Relaxed structures: amorphous Al53B28Na14Ge5 oxide

A learned potential made each cell by melting and quenching, and DFT then relaxed it at 0 K.

A cell of the glass, with its volume free (Al22B12Ge2Na6O58), relaxed in r2SCAN+rVV10:
100
Lattice="10.71 0 0 0 10.71 0 0 0 10.71" pbc="T T T"
O 6.222 4.003 0.048
O 10.234 5.656 0.03
Al 8.432 1.104 0.21
O 0.792 3.053 0.19
B 2.147 3.177 0.186
O 4.207 8.059 0.66
Ge 2.75 9.019 0.74
O 3.236 5.888 0.891
O 7.734 10.389 0.879
O 3.115 10.669 1.027
O 8.076 5.606 1.108
B 4.308 6.738 1.08
O 2.936 2.684 1.213
O 8.87 2.193 1.553
Al 10.562 2.736 1.639
Al 6.507 4.916 1.558
O 1.481 8.307 1.629
O 5.449 6.284 1.657
Al 9.734 5.704 1.812
B 6.913 10.389 1.938
Al 2.563 1.192 2.093
O 6.18 9.33 2.256
O 0.803 1.485 2.488
O 10.435 4.26 2.484
Na 2.158 4.655 2.67
O 10.117 7.083 2.662
O 6.71 0.9 2.752
O 6.868 3.852 2.875
Al 7.799 2.402 2.984
Al 0.346 8.522 2.962
O 9.824 9.881 3.201
O 3.654 0.996 3.524
O 4.06 7.777 3.548
Al 5.706 8.485 3.646
B 3.99 6.53 3.813
O 1.616 9.983 3.778
Al 0.223 0.467 3.874
Al 5.37 0.847 3.977
O 3.858 5.318 4.057
O 6.675 7.214 4.331
O 8.864 2.243 4.372
B 9.552 9.392 4.637
O 5.375 9.901 4.719
Al 2.687 0.167 4.784
Na 9.895 4.67 4.759
O 10.66 8.438 4.807
Na 6.13 4.667 4.901
O 8.277 8.839 4.914
O 5.597 2.168 5.033
B 7.836 7.517 4.996
O 1.41 1.44 5.058
O 1.521 3.826 5.167
O 1.15 6.096 5.19
O 9.885 10.665 5.376
B 1.745 2.594 5.744
B 1.908 5.084 5.672
Al 8.861 1.307 5.822
O 8.42 6.533 5.755
Al 0.672 7.529 6.039
O 4.543 7.741 6.324
Al 4.9 9.446 6.374
O 3.48 10.62 6.366
O 7.32 0.722 6.518
O 2.859 5.249 6.641
Al 6.137 2.136 6.667
O 7.28 3.413 6.869
O 2.278 2.492 6.966
O 2.014 7.931 7.194
Ge 3.442 6.825 7.274
O 9.61 1.898 7.375
O 9.781 4.758 7.437
Al 9.026 6.377 7.393
O 10.338 7.545 7.433
B 7.308 10.331 7.424
Al 3.381 1.292 7.57
O 6.147 9.664 7.557
Al 8.716 3.447 7.789
O 4.953 1.862 7.88
O 8.454 10.078 8.111
O 0.665 10.119 8.28
Al 9.863 0.391 8.402
Na 0.889 3.588 8.506
Al 0.825 8.213 8.642
O 3.99 6.37 8.83
O 8.098 6.542 8.858
O 2.595 0.727 9.021
B 1.832 10.355 9.045
O 8.28 3.791 9.536
O 1.378 6.487 9.494
O 2.148 9.152 9.694
O 2.735 3.856 9.839
Al 2.889 5.597 9.921
O 9.846 0.915 10.01
O 10.39 7.954 10.032
Na 8.064 8.639 9.966
O 7.044 1.858 10.105
B 7.116 3.201 10.143
Al 8.514 5.481 10.115
Na 4.638 2.141 10.214
B 0.192 6.728 10.192

A cell of the glass, with its volume free (Al22B12Ge2Na6O58), relaxed in r2SCAN+rVV10:
100
Lattice="10.6235 0 0 0 10.6235 0 0 0 10.6235" pbc="T T T"
O 9.004 2.485 0.065
Na 1.112 0.472 0.295
O 4.307 1.494 0.528
O 0.759 4.244 0.541
Al 8.774 7.215 0.573
Al 8.143 0.992 0.67
Al 7.817 3.623 0.76
O 5.559 5.789 1.034
Na 3.94 7.38 1.213
O 6.669 10.473 1.189
O 9.557 0.191 1.284
O 6.993 2.262 1.515
Al 1.021 7.603 1.624
O 0.698 9.328 1.647
Al 5.577 1.156 1.661
O 7.685 6.516 1.805
O 10.022 7.054 1.809
B 6.295 6.491 1.93
Al 10.582 3.808 1.955
B 10.127 9.852 2.037
O 8.819 4.248 2.065
Na 3.032 2.733 2.514
O 0.415 2.271 2.64
O 2.245 7.232 2.791
Al 9.218 5.866 2.855
O 5.679 7.254 2.882
O 4.918 1.247 3.243
O 0.205 5.002 3.229
O 9.526 9.509 3.263
B 0.103 1.398 3.611
Na 7.766 2.849 3.662
O 9.403 1.132 4.021
O 6.187 4.928 4.001
B 8.875 10.468 3.98
O 1.155 0.672 4.126
O 8.921 6.46 4.417
Al 5.629 6.616 4.508
Al 2.346 7.238 4.511
O 2.24 3.664 4.552
O 7.686 10.198 4.581
Al 4.492 0.756 4.804
Al 0.674 4.542 4.854
O 4.062 7.453 5.071
O 3.327 10.069 5.075
B 6.272 4.477 5.271
O 1.243 8.52 5.324
B 8.463 7.203 5.408
Ge 1.621 10.241 5.44
O 9.903 3.749 5.5
O 1.282 6.117 5.529
O 3.799 2.134 5.642
B 2.625 2.856 5.571
O 7.053 7.348 5.562
O 6.962 3.372 5.696
O 5.607 10.213 5.679
B 7.016 10.301 5.769
O 5.58 5.352 6.161
Al 4.394 8.848 6.216
O 9.308 7.744 6.365
Al 8.553 3.714 6.542
Al 0.409 7.367 6.48
O 1.735 2.809 6.629
O 7.602 10.536 6.946
O 1.077 0.218 6.963
Al 6.604 6.501 7.147
Na 5.013 3.428 7.244
O 8.062 5.294 7.165
O 5.396 7.897 7.423
O 3.166 9.042 7.453
O 8.464 2.416 7.806
Ge 1.754 1.659 7.957
Al 7.245 1.162 8.142
O 0.754 7.502 8.192
Na 9.083 9.142 8.286
O 5.63 1.671 8.4
B 2.715 9.708 8.497
O 3.006 0.454 8.709
O 9.974 4.324 8.696
B 5.112 8.108 8.825
O 3.005 2.79 8.897
Al 8.38 5.353 8.933
O 6.917 6.516 8.884
O 2.097 5.034 8.955
O 0.447 1.618 9.082
Al 9.7 2.668 9.095
B 3.145 4.235 9.066
O 4.48 4.495 9.242
O 5.457 9.343 9.335
Al 4.267 1.596 9.438
B 1.364 7.876 9.353
O 1.932 9.148 9.484
O 7.803 0.391 9.611
O 4.57 7.162 9.609
Al 0.532 5.289 9.792
Al 5.642 5.665 9.893
O 7.209 4.438 10.005
O 9.511 6.237 9.974
Al 6.855 9.628 10.292
O 8.169 8.559 10.393
O 1.319 7.105 10.501

A cell of the glass, with its volume free (Al23B11Ge2Na6O58), relaxed in r2SCAN+rVV10:
100
Lattice="10.3887 0 0 0 10.3887 0 0 0 10.3887" pbc="T T T"
B 6.461 1.645 0.338
Al 8.361 6.258 0.389
O 6.494 0.282 0.568
Na 3.745 9.271 0.581
O 2.755 5.517 0.658
Al 4.626 5.643 0.718
O 6.588 5.709 0.741
Al 1.845 1.512 0.866
O 5.888 2.565 1.166
O 9.39 5.124 1.412
O 0.196 1.54 1.512
Al 10.101 3.404 1.493
O 9.455 9.423 1.633
O 3.103 0.775 1.728
O 1.637 3.504 1.674
O 4.623 7.071 1.837
O 8.429 7.32 1.9
O 4.419 4.258 2.039
B 9.525 8.156 2.047
B 5.021 3.007 2.109
B 3.491 7.398 2.499
O 2.919 8.643 2.548
Al 9.975 0.36 2.63
Al 2.55 4.788 2.591
Na 7.128 9.729 2.558
O 0.198 7.524 2.703
O 8.942 3.197 2.816
Al 9.637 5.927 2.978
Na 6.567 6.36 3.148
Al 3.896 0.511 3.201
O 4.783 2.213 3.217
O 2.719 6.486 3.228
O 8.541 0.942 3.452
O 0.666 4.974 3.51
B 8.333 2.312 3.621
O 5.157 9.789 3.608
Al 1.667 8.149 3.744
O 0.622 9.88 3.821
O 2.834 3.924 4.242
O 8.709 6.271 4.421
O 7.481 2.693 4.614
O 3.05 1.163 4.701
Al 3.985 2.692 4.724
Al 4.726 8.73 4.924
Ge 1.19 4.163 4.956
O 5.447 7.148 4.951
O 2.957 8.594 5.14
B 0.027 9.484 5.1
O 0.517 2.578 5.188
O 9.029 9.232 5.209
O 0.608 7.96 5.355
Al 9.216 7.494 5.503
Na 7.426 0.344 5.613
Al 1.627 1.29 5.743
O 5.029 2.903 6.026
Al 6.717 3.219 6.039
O 1.387 5.395 6.181
O 0.767 10.179 6.153
Al 5.349 6.123 6.331
O 5.433 9.701 6.263
O 6.734 4.967 6.428
O 3.753 5.457 6.645
Al 1.918 8.7 6.588
B 2.502 5.952 6.769
O 8.713 7.136 7.166
O 2.011 2.003 7.274
O 7.527 2.281 7.284
Na 9.924 2.296 7.418
O 9.506 4.483 7.444
Al 8.083 5.451 7.457
O 2.27 7.152 7.515
O 5.74 7.078 7.748
O 2.906 9.764 7.688
Ge 4.659 10.081 7.72
Na 4.084 3.496 8.021
O 7.401 0.191 8.331
B 7.309 1.561 8.413
O 4.458 1.159 8.597
O 0.146 9.079 8.635
Al 2.623 1.165 8.651
Al 9.285 7.873 8.7
B 5.091 7.564 8.779
Al 10.362 4.891 8.877
O 1.75 5.105 8.873
O 5.299 8.971 9.093
O 7.583 5.222 9.156
Al 2.423 6.687 9.436
B 1.17 9.266 9.542
O 7.08 2.199 9.617
O 9.809 6.437 9.574
O 4.2 6.954 9.599
O 5.205 4.59 9.658
Al 6.954 9.555 9.666
O 1.609 0.196 9.835
O 7.899 8.113 9.763
O 2.601 2.475 9.909
B 6.441 5.033 9.893
O 0.1 3.598 10.066
O 1.835 8.212 10.076
Al 1.912 4.032 10.332

A cell of the glass, with its volume free (Al22B12Ge2Na6O58), relaxed in r2SCAN+rVV10:
100
Lattice="10.432 0 0 0 10.432 0 0 0 10.432" pbc="T T T"
O 0.68 0.998 0.017
B 3.101 9.603 0.029
O 9.108 9.389 0.053
B 5.988 2.809 0.278
O 6.361 5.744 0.274
O 3.602 0.334 0.471
O 9.705 7.119 0.465
O 4.739 7.613 0.54
Na 0.012 4.627 0.573
O 4.736 3.237 0.696
O 2.336 5.871 0.69
B 8.91 8.171 0.732
O 2.291 8.749 0.808
O 7.15 2.935 0.915
Al 9.873 0.317 0.957
Al 6.163 8.751 1.038
B 3.013 5.114 1.562
O 7.859 8.169 1.614
O 8.454 1.068 1.734
B 3.872 2.989 1.729
O 2.693 3.752 1.708
Ge 5.595 6.236 1.777
O 5.897 10.367 1.84
B 8.037 2.49 1.947
O 9.189 3.363 2.05
Al 4.191 0.387 2.137
O 4.091 5.508 2.309
O 0.179 9.977 2.431
Al 1.804 9.147 2.47
O 5.758 7.882 2.647
O 4.02 2.035 2.661
O 0.237 4.983 2.881
Al 7.141 0.506 2.984
B 9.664 4.066 3.115
O 6.812 5.697 3.061
O 7.266 2.299 3.235
O 3.219 9.836 3.154
Al 7.4 7.588 3.377
O 1.101 7.952 3.516
Na 1.896 2.585 3.662
O 9.137 7.331 3.712
Al 9.829 9.01 3.744
Al 0.267 6.46 3.806
O 8.048 9.595 3.778
O 9.221 3.853 4.399
Al 6.204 5.58 4.722
O 6.217 0.311 4.785
Na 4.265 8.469 4.776
Al 7.52 2.923 4.878
O 4.577 5.139 4.954
O 6.517 7.317 5.046
O 1.576 1.084 5.519
B 5.467 1.263 5.506
O 3.067 3.383 5.515
O 0.273 6.116 5.513
O 9.731 9.491 5.528
O 5.906 2.522 5.625
O 7.36 4.59 5.63
Al 7.922 10.215 5.559
O 8.395 1.551 5.74
B 3.783 4.527 5.836
Al 9.184 5.113 5.83
O 4.323 0.822 6.174
Ge 2.867 1.856 6.428
O 8.638 6.692 6.473
Al 10.11 7.7 6.477
O 1.242 8.519 6.517
Al 0.757 10.278 6.554
Al 7.107 7.477 6.704
O 9.845 3.881 6.992
O 3.621 7.507 7.003
O 7.416 9.218 6.975
O 3.696 5.034 7.133
Al 9.159 2.221 7.189
O 10.244 0.978 7.634
B 3.853 6.342 7.638
Na 6.227 4.221 7.702
O 6.248 6.538 7.844
Al 2.41 8.59 7.876
O 1.944 10.335 7.964
O 2.703 2.249 8.121
O 7.897 2.775 8.249
O 9.527 8.265 8.213
B 10.375 4.227 8.285
Na 4.454 0.633 8.707
O 10.21 5.485 8.729
Al 1.143 1.443 8.832
Al 8.088 9.318 8.806
B 7.209 1.82 8.914
O 7.575 0.548 8.974
O 0.517 3.252 9.013
O 4.031 6.286 9.035
O 1.634 7.439 9.035
Na 2.853 4.173 9.27
Al 10.382 7.124 9.272
O 3.548 8.993 9.311
O 5.956 2.253 9.436
Al 5.765 6.916 9.483
O 6.711 8.503 9.712
Al 3.013 7.288 10.229

A cell of the glass, with its volume free (Al22B12Ge2Na6O58), relaxed in r2SCAN+rVV10:
100
Lattice="10.7245 0 0 0 10.7245 0 0 0 10.7245" pbc="T T T"
O 1.943 10.149 0.005
O 9.062 6.446 0.31
B 0.853 9.449 0.334
O 8.577 3.657 0.432
O 2.598 2.81 0.574
Na 4.93 7.047 0.791
O 4.761 0.942 0.948
O 8.051 0.883 0.994
O 0.397 4.904 1.025
Al 9.645 7.923 0.97
O 0.042 2.005 1.178
Al 9.029 2.282 1.429
Al 1.209 3.37 1.373
O 0.058 9.765 1.408
Al 6.326 0.208 1.486
O 6.256 3.829 1.534
Al 3.421 1.767 1.683
O 8.237 8.66 1.652
Al 0.61 0.565 2.132
B 6.965 8.306 2.117
O 6.111 9.395 2.244
Na 7.913 5.313 2.342
O 2.231 0.846 2.547
O 6.574 7.07 2.463
O 10.461 7.208 2.489
Al 0.95 5.755 2.607
O 4.096 2.814 2.938
O 6.307 1.284 3.012
Al 5.829 3.034 2.992
O 1.556 4.074 3.004
O 2.282 6.835 3.033
O 8.995 2.72 3.117
Na 8.688 9.949 3.33
O 10.277 0.731 3.515
B 9.689 1.896 3.943
Al 3.072 3.825 3.933
O 3.904 5.365 3.919
B 10.382 7.362 3.864
B 3.168 6.509 4.022
B 6.113 0.682 4.273
O 6.472 3.771 4.42
O 0.116 6.136 4.429
Na 5.81 6.624 4.547
O 9.982 8.427 4.574
Na 2.597 0.832 4.713
O 7.169 10.701 4.751
O 8.814 5.115 4.889
O 4.983 0.901 4.975
O 3.394 7.313 5.159
O 9.841 2.217 5.269
O 2.879 3.041 5.433
B 10.09 5.326 5.364
Ge 7.457 4.313 5.716
Al 10.381 9.338 6.018
O 1.271 9.956 5.977
O 9.35 0.081 6.276
B 9.951 1.39 6.343
B 3.712 6.787 6.436
Al 7.509 10.558 6.434
O 10.608 4.885 6.482
O 6.598 5.577 6.535
Al 4.718 1.105 6.705
O 3.716 5.491 6.704
O 3.229 0.202 6.876
Al 3.393 3.803 6.911
O 7.533 8.91 6.917
O 7.89 3.136 6.988
B 2.181 10.09 6.977
O 4.839 2.78 7.332
O 6.385 0.815 7.356
O 4.057 7.736 7.395
O 10.423 1.836 7.509
O 10.2 8.427 7.539
O 2.098 3.729 8.05
Al 0.809 4.853 7.988
Al 6.471 2.522 8.201
Al 9.246 2.906 8.234
Ge 8.494 8.353 8.245
O 1.96 9.412 8.21
Al 6.716 5.805 8.277
O 1.226 6.419 8.528
O 8.192 6.705 8.526
B 4.453 7.498 8.715
Al 0.825 8.03 8.657
O 10.147 4.207 9.041
O 8.18 1.794 9.087
O 6.837 4.229 9.068
O 5.393 6.596 9.069
Na 2.271 1.983 9.277
O 4.103 0.528 9.351
O 8.697 9.553 9.501
Al 3.182 9.806 9.531
O 3.921 8.263 9.732
O 5.778 2.194 9.89
Al 7.908 0.3 9.992
B 5.162 0.894 10.223
O 6.243 10.592 10.331
O 0.346 8.335 10.385
Al 9.723 4.952 10.607
Al 6.784 3.491 10.672

A cell of the glass, with its volume free (Al22B11Ge3Na5O58), relaxed in r2SCAN+rVV10:
99
Lattice="10.3708 0 0 0 10.3708 0 0 0 10.3708" pbc="T T T"
Al 5.776 1.247 0.021
O 7.273 7.77 0.031
O 4.372 2.227 0.194
O 3.837 4.827 0.165
Na 2.024 1.468 0.313
O 8.631 10.222 0.325
Al 10.149 4.025 0.557
O 7.154 2.042 0.744
Al 4.132 9.171 0.664
O 5.717 10.032 0.727
Al 7.271 9.217 0.942
O 10.057 2.172 1.052
O 4.526 7.559 1.239
O 0.051 8.396 1.184
Ge 4.442 3.592 1.303
Al 0.582 6.602 1.404
O 2.242 7.091 1.422
O 3.093 10.089 1.742
Na 6.373 6.421 1.843
B 3.495 6.842 1.782
O 5.979 4.07 1.892
O 0.959 4.711 1.86
O 8.75 4.415 2.085
Al 7.489 3.144 2.25
O 3.343 3.012 2.549
O 7.221 8.735 2.61
Al 10.13 1.719 2.739
O 0.597 0.172 2.787
O 3.807 5.929 2.82
O 9.966 6.866 2.915
Al 10.271 8.709 3.006
O 8.404 1.693 3.108
B 1.211 4.166 3.097
Ge 2.326 10.126 3.301
B 3.682 1.974 3.409
Al 8.919 5.584 3.454
O 0.581 3.048 3.553
O 4.918 1.519 3.677
B 7.708 9.433 3.666
B 2.995 5.806 3.945
O 7.178 5.802 3.906
O 2.599 1.373 4.046
O 2.004 4.862 4.036
O 1.484 8.637 3.991
O 8.994 9.387 4.03
O 7.167 3.408 4.128
O 6.847 10.283 4.419
B 6.723 4.666 4.514
O 3.759 9.473 4.559
Al 7.51 1.661 4.656
Al 5.142 0.223 4.946
O 3.248 6.62 5.016
O 9.559 5.304 5.074
Al 2.639 8.226 5.295
Na 5.529 6.895 5.409
Na 1.872 3.023 5.533
O 5.903 4.731 5.593
O 6.015 1.663 5.985
O 9.311 7.527 5.955
O 8.527 1.751 6.117
B 9.791 6.246 6.05
Al 5.543 3.322 6.537
O 5.275 9.607 6.635
Na 8.996 3.978 6.684
O 3.832 3.35 6.762
O 0.12 10.188 6.893
O 2.136 8.399 6.954
Al 9.267 8.865 7.019
B 6.442 8.986 7.117
O 7.629 9.688 7.097
O 0.008 5.813 7.218
Al 9.826 1.4 7.259
O 2.925 0.685 7.426
O 0.525 2.734 7.368
Al 7.196 1.357 7.49
B 3.361 4.303 7.606
O 6.307 7.73 7.585
O 6.783 3.246 7.83
O 2.079 4.424 7.922
Ge 1.737 9.833 7.852
Al 4.401 10.355 8.073
O 4.31 5.162 8.18
B 1.165 3.48 8.365
O 8.106 5.809 8.465
O 5.847 0.877 8.635
O 8.665 1.3 8.569
Al 9.776 6.398 8.735
O 9.628 8.194 8.673
Al 6.856 6.92 9.021
Al 7.391 4.314 9.093
O 3.754 9.39 9.34
O 0.968 10.172 9.396
B 4.647 5.138 9.498
O 0.963 3.348 9.666
O 6.022 5.4 9.689
O 8.711 3.571 9.863
Al 10.012 9.245 10.118
Al 8.736 1.703 10.318
O 10.258 5.842 10.308
